Relaxed crystal structures

BaMnAsF (P4/nmm), relaxed in r2SCAN+rVV10:
{"group": "P4/nmm", "origin": 2, "cell": {"a": 4.244, "c": 9.533}, "sites": [["Ba", "2c", 0.25, 0.25, 0.3387], ["Mn", "2a", 0.75, 0.25, 0], ["As", "2c", 0.25, 0.25, 0.848], ["F", "2b", 0.75, 0.25, 0.5]]}

SrMnAsF (P4/nmm), relaxed in r2SCAN+rVV10:
{"group": "P4/nmm", "origin": 2, "cell": {"a": 4.11, "c": 9.03}, "sites": [["Sr", "2c", 0.25, 0.25, 0.3481], ["Mn", "2a", 0.75, 0.25, 0], ["As", "2c", 0.25, 0.25, 0.8337], ["F", "2b", 0.75, 0.25, 0.5]]}

KMnF3 (Pm-3m), relaxed in r2SCAN+rVV10:
{"group": "Pm-3m", "cell": {"a": 4.166}, "sites": [["K", "1b", 0.5, 0.5, 0.5], ["Mn", "1a", 0, 0, 0], ["F", "3d", 0.5, 0, 0]]}

KMnFeF6 (F-43m), relaxed in r2SCAN+rVV10:
{"group": "F-43m", "cell": {"a": 8.004}, "sites": [["K", "4c", 0.25, 0.25, 0.25], ["Mn", "4b", 0.5, 0.5, 0.5], ["Fe", "4a", 0, 0, 0], ["F", "24f", 0.2429, 0, 0]]}

KMnFeF6 (Pmmm), relaxed in r2SCAN+rVV10:
{"group": "Pmmm", "cell": {"a": 5.629, "b": 5.731, "c": 4.008}, "sites": [["K", "1d", 0.5, 0, 0.5], ["Fe", "1a", 0, 0, 0], ["Mn", "1f", 0.5, 0.5, 0], ["F", "4y", 0.2508, 0.2288, 0], ["F", "1c", 0, 0, 0.5], ["F", "1h", 0.5, 0.5, 0.5]]}

K2Mn4As3F (I-4m2), relaxed in r2SCAN+rVV10:
{"group": "I-4m2", "cell": {"a": 4.155, "c": 25.553}, "sites": [["K", "4e", 0, 0, 0.1923], ["Mn", "4f", 0, 0.5, 0.0611], ["Mn", "4f", 0, 0.5, 0.9389], ["As", "2a", 0, 0, 0], ["As", "4e", 0, 0, 0.3839], ["F", "2c", 0, 0.5, 0.25]]}

RbMnFeF6 (Pmmm), relaxed in r2SCAN+rVV10:
{"group": "Pmmm", "cell": {"a": 5.711, "b": 5.733, "c": 4.047}, "sites": [["Rb", "1d", 0.5, 0, 0.5], ["Fe", "1a", 0, 0, 0], ["Mn", "1f", 0.5, 0.5, 0], ["F", "4y", 0.2447, 0.2328, 0], ["F", "1c", 0, 0, 0.5], ["F", "1h", 0.5, 0.5, 0.5]]}

LaMnSiF (P4/nmm), relaxed in r2SCAN+rVV10:
{"group": "P4/nmm", "origin": 2, "cell": {"a": 4.033, "c": 8.87}, "sites": [["La", "2c", 0.25, 0.25, 0.322], ["Mn", "2a", 0.75, 0.25, 0], ["Si", "2c", 0.25, 0.25, 0.8335], ["F", "2b", 0.75, 0.25, 0.5]]}

LaMnGeF (P4/nmm), relaxed in r2SCAN+rVV10:
{"group": "P4/nmm", "origin": 2, "cell": {"a": 4.074, "c": 8.901}, "sites": [["La", "2c", 0.25, 0.25, 0.3245], ["Mn", "2a", 0.75, 0.25, 0], ["Ge", "2c", 0.25, 0.25, 0.8252], ["F", "2b", 0.75, 0.25, 0.5]]}

LaMnSnF (P4/nmm), relaxed in r2SCAN+rVV10:
{"group": "P4/nmm", "origin": 2, "cell": {"a": 4.28, "c": 9.087}, "sites": [["La", "2c", 0.25, 0.25, 0.339], ["Mn", "2a", 0.75, 0.25, 0], ["Sn", "2c", 0.25, 0.25, 0.8116], ["F", "2b", 0.75, 0.25, 0.5]]}
